Relaxed point defects in Ag2HgGeTe2S2 (C2)

Each is one defect in a periodic cell, named by the atoms that it adds and removes. Nearby atoms may have rearranged, and its site needn't be the most stable one. Unless it was free, the lattice is the bulk crystal's, which may come from another functional.

One interstitial Pd atom (Ag12Ge6Hg6PdS12Te12, charge +2), loosely relaxed in r2SCAN+rVV10:
49
Lattice="4.1327 -8.8929 5.4029 4.1327 8.8929 5.4029 -5.0205 0 10.7058" pbc="T T T"
Pd 0.014 0.371 0.808
Ag 1.741 3.045 3.496
Ag 1.837 -2.615 3.727
Te -0.146 1.215 4.601
Hg 3.993 -5.976 5.283
Hg 4.137 -0.368 5.42
Te 1.827 4.032 6.184
Te 1.864 -1.682 6.342
Ag -0.08 0.261 7.223
S 4.709 -4.379 7.305
S -1.933 -1.483 7.27
S 4.663 1.433 7.355
S 4.488 7.16 7.356
Ge 2.94 -3.276 8.111
Ge 2.904 2.609 8.087
Ge 2.883 8.549 8.244
Ag -0.814 -3.031 8.842
S 1.219 -4.502 8.866
S 1.139 1.538 8.96
Ag 5.699 0.19 9.236
Ag -0.936 3.027 9.205
Te 3.974 4.298 9.837
Te 3.93 -1.824 10.064
Te -2.819 1.058 10.082
Hg 1.655 5.582 10.7
Hg 1.705 -6.338 10.833
Hg 1.72 -0.317 10.773
Te -0.493 -1.875 11.434
Te -0.587 4.237 11.644
Te 5.846 1.368 11.709
Ag 3.92 3.435 12.472
Ag 4.155 -2.97 12.607
Ag -2.439 -0.321 12.601
S 2.22 1.529 12.647
S 2.189 -4.538 12.787
Ge 0.47 -3.268 13.44
Ge 0.389 2.566 13.403
Ge 0.418 8.499 13.463
S -1.391 -4.366 14.107
S -1.382 1.4 14.128
S 5.166 -1.434 14.248
Ag 3.3 0.307 14.51
Te 1.419 -1.681 15.281
Te 1.354 4.106 15.279
Hg -1.027 5.398 15.849
Te 3.546 1.253 17.102
Ag 1.596 -2.744 17.85
Ag 1.524 3.088 17.865
S 2.709 -1.436 19.625

One interstitial Pd atom (Ag12Ge6Hg6PdS12Te12), loosely relaxed in r2SCAN+rVV10:
49
Lattice="4.1327 -8.8929 5.4029 4.1327 8.8929 5.4029 -5.0205 0 10.7058" pbc="T T T"
S 0.279 -1.423 1.791
Ag 1.577 2.812 3.409
Ag 1.629 -2.443 3.654
Te -0.294 1.083 4.628
Hg 4.239 -0.416 5.594
Pd 4.289 -8.142 5.955
Te 1.866 4 6.128
Te 1.906 -1.722 6.331
S -1.934 -1.616 7.155
S 4.582 -4.51 7.279
Ag -0.034 0.127 7.268
S 4.706 1.398 7.478
Ge 2.921 2.621 8.083
Ge 2.942 -3.302 8.159
Ge 2.652 8.423 8.283
S 1.139 -4.402 8.922
S 1.12 1.593 8.915
Ag -0.768 -2.73 9.058
Ag -1.039 3.07 9.087
Ag 6.139 0.389 9.333
Te 3.971 4.276 9.818
Te 4.009 -1.663 9.908
Te -2.619 0.877 9.907
Hg 1.654 -6.264 10.771
Hg 1.807 -0.223 10.75
Hg 1.617 5.354 10.782
Te -0.567 -1.488 11.53
Te -0.651 4.074 11.653
Te 5.87 1.189 11.943
Ag 4.174 -2.905 12.369
Ag 4.045 3.412 12.447
S 2.145 -4.441 12.674
S 2.269 1.561 12.727
Ag -2.631 0.06 12.881
Ge 0.429 -3.138 13.285
Ge 0.468 8.423 13.362
Ge 0.433 2.589 13.489
S -1.514 -4.143 13.897
S 5.067 -1.711 14.363
S -1.281 1.476 14.394
Ag 3.257 0.12 14.495
Te 1.393 -1.806 15.317
Te 1.406 4.223 15.273
Hg -1.033 -5.946 15.496
Hg -0.998 5.456 15.909
Te 3.562 1.201 17.039
Ag 1.546 3.031 17.771
Ag 1.51 -2.943 17.898
S 2.74 -1.513 19.511

One interstitial Pd atom (Ag12Ge6Hg6PdS12Te12, charge +1, atomic moments summing to 0.7 μB), loosely relaxed in r2SCAN+rVV10:
49
Lattice="4.1327 -8.8929 5.4029 4.1327 8.8929 5.4029 -5.0205 0 10.7058" pbc="T T T"
Pd 0.049 0.405 0.757
S 0.379 -1.726 1.948
Ag 1.684 3.03 3.537
Ag 1.838 -2.599 3.768
Te -0.178 1.167 4.584
Hg 4.152 -0.377 5.448
Te 1.834 4.036 6.196
Te 1.873 -1.693 6.361
S -1.947 -1.514 7.239
Ag -0.092 0.235 7.216
S 4.704 -4.384 7.314
S 4.666 1.423 7.384
Ge 2.937 -3.295 8.139
Ge 2.897 2.596 8.097
Ge 2.862 8.543 8.173
S 1.205 -4.5 8.889
Ag -0.8 -2.964 8.89
S 1.122 1.523 8.948
Ag -0.924 3.055 9.191
Ag 5.825 0.227 9.255
Te 3.963 4.271 9.837
Te 3.943 -1.77 10.015
Te -2.768 1.025 10.029
Hg 1.634 5.557 10.687
Hg 1.688 -6.355 10.82
Hg 1.709 -0.326 10.78
Te -0.53 -1.819 11.483
Te -0.609 4.219 11.654
Te 5.845 1.361 11.76
Ag 4.139 -2.928 12.537
Ag 3.895 3.465 12.476
Ag -2.477 -0.245 12.693
S 2.213 1.535 12.655
S 2.188 -4.539 12.756
Ge 0.461 -3.285 13.411
Ge 0.389 2.575 13.422
Ge 0.423 8.485 13.453
S -1.404 -4.365 14.093
S 5.178 -1.476 14.245
S -1.375 1.433 14.191
Ag 3.327 0.271 14.478
Te 1.411 -1.694 15.25
Te 1.368 4.131 15.276
Hg -1 5.408 15.925
Hg -0.998 -5.975 15.952
Te 3.533 1.217 17.08
Ag 1.578 -2.726 17.818
Ag 1.53 3.075 17.844
S 2.724 -1.474 19.613
